Relaxed structures: P-3m1 BaMg2Bi2(0001) on R-3 MgTiO3(01-12)

4 cells of BaMg2Bi2(0001) on 3 of MgTiO3(01-12), with [11-20] along [2-1-10]; the film is strained by +3.8% and −3.0% in the plane and −0.1% along its normal. The learned potential PET-MAD placed the film on the substrate, for up to three pairs of terminations. DFT then relaxed up to 6 Å on each side of the interface, with the rest of the substrate held and the rest of the film rigid, and the same atoms of each slab alone.

The interface (12 Ba, 24 Bi, 54 Mg, 90 O and 30 Ti atoms), relaxed in r2SCAN+rVV10:
210
Lattice="5.0446 0 0 0 16.3374 0 0 0 56" pbc="T T F"
O 4.338 3.89 7.284
O 4.338 9.336 7.284
O 4.338 14.782 7.284
O 3.439 1.094 7.409
O 3.439 6.54 7.409
O 3.439 11.986 7.409
Mg 2.654 2.95 7.715
Mg 2.654 8.396 7.715
Mg 2.654 13.842 7.715
Ti 4.856 0.079 7.809
Ti 4.856 5.525 7.809
Ti 4.856 10.971 7.809
O 1.063 1.642 8.28
O 1.063 7.088 8.28
O 1.063 12.533 8.28
O 1.584 4.521 8.432
O 1.584 9.967 8.432
O 1.584 15.413 8.432
Ti 2.415 0.558 9.163
Mg 0.066 3.153 9.174
Ti 2.415 6.004 9.163
Mg 0.066 8.599 9.174
Ti 2.415 11.45 9.163
Mg 0.066 14.045 9.174
O 4.203 5.251 9.532
O 4.203 10.697 9.532
O 4.203 16.143 9.532
O 3.238 2.476 9.654
O 3.238 7.921 9.654
O 3.238 13.367 9.654
O 1.809 0.663 10.917
O 1.809 6.109 10.917
O 1.809 11.555 10.917
O 0.849 3.347 11.054
O 0.849 8.793 11.054
O 0.849 14.239 11.054
Ti 2.535 2.595 11.35
Mg 5.041 5.286 11.37
Ti 2.535 8.041 11.35
Mg 5.041 10.732 11.37
Ti 2.535 13.487 11.35
Mg 5.041 16.178 11.37
O 3.511 3.998 12.09
O 3.511 9.444 12.09
O 3.511 14.89 12.09
O 4.061 1.432 12.176
O 4.061 6.878 12.176
O 4.061 12.324 12.176
Mg 2.522 0.131 12.901
Ti 0 2.844 12.907
Mg 2.522 5.576 12.901
Ti 0 8.29 12.907
Mg 2.522 11.022 12.901
Ti 0 13.736 12.907
O 1.681 2.078 13.196
O 1.681 7.523 13.196
O 1.681 12.969 13.196
O 0.697 4.775 13.311
O 0.697 10.221 13.311
O 0.697 15.667 13.311
O 4.348 2.989 14.636
O 4.348 8.435 14.636
O 4.348 13.881 14.636
O 3.364 0.241 14.751
O 3.364 5.687 14.751
O 3.364 11.133 14.751
Mg 2.522 2.188 15.045
Ti 0 4.92 15.039
Mg 2.522 7.634 15.045
Ti 0 10.366 15.039
Mg 2.522 13.08 15.045
Ti 0 15.812 15.039
O 0.984 0.886 15.77
O 0.984 6.332 15.77
O 0.984 11.778 15.77
O 1.538 3.769 15.868
O 1.538 9.215 15.868
O 1.538 14.66 15.868
Mg 0 2.467 16.592
Ti 2.522 5.181 16.598
Mg 0 7.913 16.592
Ti 2.522 10.626 16.598
Mg 0 13.359 16.592
Ti 2.522 16.072 16.598
O 4.203 4.414 16.887
O 4.203 9.86 16.887
O 4.203 15.306 16.887
O 3.219 1.666 17.002
O 3.219 7.112 17.002
O 3.219 12.558 17.002
O 1.826 5.325 18.327
O 1.826 10.771 18.327
O 1.826 16.217 18.327
O 0.842 2.578 18.442
O 0.842 8.023 18.442
O 0.842 13.469 18.442
Ti 2.522 1.811 18.731
Mg 0 4.525 18.737
Ti 2.522 7.257 18.731
Mg 0 9.97 18.737
Ti 2.522 12.703 18.731
Mg 0 15.416 18.737
O 3.519 14.103 19.449
O 4.064 0.655 19.549
O 3.501 3.21 19.455
O 3.497 8.664 19.463
O 4.047 6.105 19.554
O 4.069 11.546 19.568
Mg 2.508 4.813 20.242
Ti 0.009 2.04 20.284
Ti 5.013 7.518 20.309
Mg 2.51 10.247 20.315
Ti 0.015 12.953 20.28
Mg 2.557 15.683 20.288
O 1.683 1.3 20.61
O 1.654 6.76 20.588
O 1.696 12.193 20.572
O 0.688 4.001 20.676
O 0.742 14.899 20.692
O 0.678 9.42 20.775
O 4.354 2.189 22.006
O 4.277 7.63 22.005
O 4.398 13.121 21.992
O 3.318 4.83 22.073
O 3.448 15.755 22.104
O 3.324 10.312 22.168
Ti 0.038 4.087 22.394
Mg 2.372 7.066 22.447
Mg 2.584 12.329 22.423
Ti 0.111 15.046 22.433
Mg 2.57 1.384 22.513
Ti 5.007 9.546 22.506
O 0.853 5.553 23.129
O 1.488 3.018 23.235
O 0.954 11.005 23.156
O 1.623 13.89 23.244
O 1.074 0.104 23.349
O 1.322 8.447 23.49
Ti 2.569 4.558 23.742
Mg 0.061 12.621 23.886
Mg 0.039 1.811 24.004
Mg 4.856 7.093 24.024
Ti 2.7 15.337 24.013
Ti 2.497 10.07 24.096
O 4.362 14.474 24.244
O 4.075 3.629 24.284
O 3 6.278 24.269
O 3.842 8.896 24.341
O 3.529 0.641 24.394
O 3.363 11.746 24.359
Mg 2.488 7.579 25.698
Mg 4.889 15.869 25.664
Mg 4.169 3.753 26.307
Mg 3.309 12.045 26.297
Bi 1.193 10.229 26.82
Bi 1.353 2.072 26.892
Bi 2.44 14.794 26.92
Bi 4.837 6.505 27.02
Ba 3.9 0.741 29.228
Ba 3.81 8.9 29.228
Ba 1.535 4.752 29.265
Ba 1.253 12.861 29.374
Bi 3.877 3.464 31.465
Bi 1.354 7.548 31.465
Bi 3.877 11.632 31.465
Bi 1.354 15.717 31.465
Mg 1.355 2.141 32.398
Mg 3.878 6.226 32.398
Mg 1.355 10.31 32.398
Mg 3.878 14.394 32.398
Mg 3.88 3.421 34.408
Mg 1.358 7.505 34.408
Mg 3.88 11.589 34.408
Mg 1.358 15.674 34.408
Bi 1.356 2.097 35.338
Bi 3.878 6.181 35.338
Bi 1.356 10.266 35.338
Bi 3.878 14.35 35.338
Ba 3.878 0.739 37.524
Ba 1.355 4.823 37.524
Ba 3.878 8.907 37.524
Ba 1.355 12.992 37.524
Bi 3.877 3.464 39.709
Bi 1.354 7.548 39.709
Bi 3.877 11.632 39.709
Bi 1.354 15.717 39.709
Mg 1.355 2.141 40.642
Mg 3.878 6.226 40.642
Mg 1.355 10.31 40.642
Mg 3.878 14.394 40.642
Mg 3.88 3.421 42.652
Mg 1.358 7.505 42.652
Mg 3.88 11.589 42.652
Mg 1.358 15.674 42.652
Bi 1.356 2.097 43.582
Bi 3.878 6.181 43.582
Bi 1.356 10.266 43.582
Bi 3.878 14.35 43.582
Ba 3.88 0.775 45.783
Ba 1.358 4.859 45.783
Ba 3.88 8.943 45.783
Ba 1.358 13.028 45.783
Bi 3.875 3.508 48.086
Bi 1.353 7.593 48.086
Bi 3.875 11.677 48.086
Bi 1.353 15.761 48.086
Mg 1.35 2.196 48.63
Mg 3.873 6.28 48.63
Mg 1.35 10.365 48.63
Mg 3.873 14.449 48.63

The slab of R-3 MgTiO3(01-12) alone (30 Mg, 90 O and 30 Ti atoms), relaxed in r2SCAN+rVV10:
150
Lattice="5.0446 0 0 0 16.3374 0 0 0 30.24" pbc="T T F"
O 4.338 3.89 6.587
O 4.338 9.336 6.587
O 4.338 14.782 6.587
O 3.439 1.094 6.712
O 3.439 6.54 6.712
O 3.439 11.986 6.712
Mg 2.654 2.95 7.017
Mg 2.654 8.396 7.017
Mg 2.654 13.842 7.017
Ti 4.856 0.079 7.112
Ti 4.856 5.525 7.112
Ti 4.856 10.971 7.112
O 1.063 1.642 7.582
O 1.063 7.088 7.582
O 1.063 12.533 7.582
O 1.584 4.521 7.734
O 1.584 9.967 7.734
O 1.584 15.413 7.734
Ti 2.415 0.558 8.465
Mg 0.066 3.153 8.477
Ti 2.415 6.004 8.465
Mg 0.066 8.599 8.477
Ti 2.415 11.45 8.465
Mg 0.066 14.045 8.477
O 4.203 5.251 8.834
O 4.203 10.697 8.834
O 4.203 16.143 8.834
O 3.238 2.476 8.957
O 3.238 7.921 8.957
O 3.238 13.367 8.957
O 1.809 0.663 10.22
O 1.809 6.109 10.22
O 1.809 11.555 10.22
O 0.849 3.347 10.357
O 0.849 8.793 10.357
O 0.849 14.239 10.357
Ti 2.535 2.595 10.653
Mg 5.041 5.286 10.673
Ti 2.535 8.041 10.653
Mg 5.041 10.732 10.673
Ti 2.535 13.487 10.653
Mg 5.041 16.178 10.673
O 3.511 3.998 11.393
O 3.511 9.444 11.393
O 3.511 14.89 11.393
O 4.061 1.432 11.479
O 4.061 6.878 11.479
O 4.061 12.324 11.479
Mg 2.522 0.131 12.203
Ti 0 2.844 12.209
Mg 2.522 5.576 12.203
Ti 0 8.29 12.209
Mg 2.522 11.022 12.203
Ti 0 13.736 12.209
O 1.681 2.078 12.498
O 1.681 7.523 12.498
O 1.681 12.969 12.498
O 0.697 4.775 12.613
O 0.697 10.221 12.613
O 0.697 15.667 12.613
O 4.348 2.989 13.938
O 4.348 8.435 13.938
O 4.348 13.881 13.938
O 3.364 0.241 14.053
O 3.364 5.687 14.053
O 3.364 11.133 14.053
Mg 2.522 2.188 14.348
Ti 0 4.92 14.342
Mg 2.522 7.634 14.348
Ti 0 10.366 14.342
Mg 2.522 13.08 14.348
Ti 0 15.812 14.342
O 0.984 0.886 15.073
O 0.984 6.332 15.073
O 0.984 11.778 15.073
O 1.538 3.769 15.17
O 1.538 9.215 15.17
O 1.538 14.66 15.17
Mg 0 2.467 15.895
Ti 2.522 5.181 15.901
Mg 0 7.913 15.895
Ti 2.522 10.626 15.901
Mg 0 13.359 15.895
Ti 2.522 16.072 15.901
O 4.203 4.414 16.19
O 4.203 9.86 16.19
O 4.203 15.306 16.19
O 3.219 1.666 16.305
O 3.219 7.112 16.305
O 3.219 12.558 16.305
O 1.826 5.325 17.63
O 1.826 10.771 17.63
O 1.826 16.217 17.63
O 0.842 2.578 17.745
O 0.842 8.023 17.745
O 0.842 13.469 17.745
Ti 2.522 1.811 18.034
Mg 0 4.525 18.039
Ti 2.522 7.257 18.034
Mg 0 9.97 18.039
Ti 2.522 12.703 18.034
Mg 0 15.416 18.039
O 3.509 3.214 18.759
O 3.509 8.66 18.759
O 3.509 14.106 18.759
O 4.059 0.653 18.853
O 4.059 6.099 18.853
O 4.059 11.544 18.853
Ti 5.033 2.056 19.595
Mg 2.527 4.808 19.573
Ti 5.033 7.502 19.595
Mg 2.527 10.254 19.573
Ti 5.033 12.948 19.595
Mg 2.527 15.699 19.573
O 1.675 1.307 19.892
O 1.675 6.753 19.892
O 1.675 12.199 19.892
O 0.715 3.988 20.03
O 0.715 9.434 20.03
O 0.714 14.88 20.03
O 4.322 2.178 21.292
O 4.322 7.624 21.292
O 4.322 13.069 21.292
O 3.37 4.85 21.409
O 3.37 10.295 21.409
O 3.37 15.741 21.409
Mg 2.457 1.506 21.773
Ti 0.113 4.098 21.787
Mg 2.457 6.952 21.773
Ti 0.113 9.543 21.787
Mg 2.457 12.398 21.773
Ti 0.113 14.989 21.787
O 0.941 0.139 22.504
O 0.941 5.584 22.504
O 0.941 11.03 22.504
O 1.467 3.016 22.668
O 1.467 8.462 22.668
O 1.467 13.907 22.668
Ti 2.718 4.573 23.134
Ti 2.718 10.019 23.134
Ti 2.718 15.464 23.134
Mg 4.911 1.704 23.238
Mg 4.911 7.15 23.238
Mg 4.911 12.596 23.238
O 4.136 3.56 23.539
O 4.136 9.006 23.539
O 4.136 14.452 23.539
O 3.217 0.771 23.658
O 3.217 6.217 23.659
O 3.217 11.663 23.658

The strained slab of P-3m1 BaMg2Bi2(0001) alone (12 Ba, 24 Bi and 24 Mg atoms), relaxed in r2SCAN+rVV10:
60
Lattice="5.0446 0 0 0 16.3374 0 0 0 35.84" pbc="T T F"
Mg 3.961 3.306 6.796
Mg 1.438 7.391 6.795
Mg 3.961 11.475 6.796
Mg 1.439 15.56 6.795
Bi 1.439 1.996 7.368
Bi 3.961 6.08 7.366
Bi 1.439 10.164 7.368
Bi 3.961 14.248 7.365
Ba 3.96 0.643 9.679
Ba 1.439 4.728 9.679
Ba 3.96 8.812 9.679
Ba 1.436 12.896 9.677
Bi 3.962 3.418 11.861
Bi 1.439 7.503 11.861
Bi 3.962 11.587 11.861
Bi 1.439 15.671 11.861
Mg 1.44 2.096 12.794
Mg 3.963 6.18 12.794
Mg 1.44 10.265 12.794
Mg 3.963 14.349 12.794
Mg 3.965 3.376 14.804
Mg 1.443 7.46 14.804
Mg 3.965 11.544 14.804
Mg 1.443 15.629 14.804
Bi 1.441 2.052 15.734
Bi 3.963 6.136 15.734
Bi 1.441 10.22 15.734
Bi 3.963 14.305 15.734
Ba 3.963 0.693 17.92
Ba 1.44 4.778 17.92
Ba 3.963 8.862 17.92
Ba 1.44 12.946 17.92
Bi 3.962 3.418 20.105
Bi 1.439 7.503 20.105
Bi 3.962 11.587 20.105
Bi 1.439 15.671 20.105
Mg 1.44 2.096 21.038
Mg 3.963 6.18 21.038
Mg 1.44 10.265 21.038
Mg 3.963 14.349 21.038
Mg 3.965 3.376 23.048
Mg 1.443 7.46 23.048
Mg 3.965 11.544 23.048
Mg 1.443 15.629 23.048
Bi 1.441 2.052 23.979
Bi 3.963 6.136 23.979
Bi 1.441 10.22 23.979
Bi 3.963 14.305 23.979
Ba 3.965 0.729 26.179
Ba 1.443 4.814 26.179
Ba 3.965 8.898 26.179
Ba 1.443 12.982 26.179
Bi 3.96 3.463 28.482
Bi 1.438 7.547 28.482
Bi 3.96 11.632 28.482
Bi 1.438 15.716 28.482
Mg 1.435 2.151 29.026
Mg 3.958 6.235 29.026
Mg 1.435 10.32 29.026
Mg 3.958 14.404 29.026
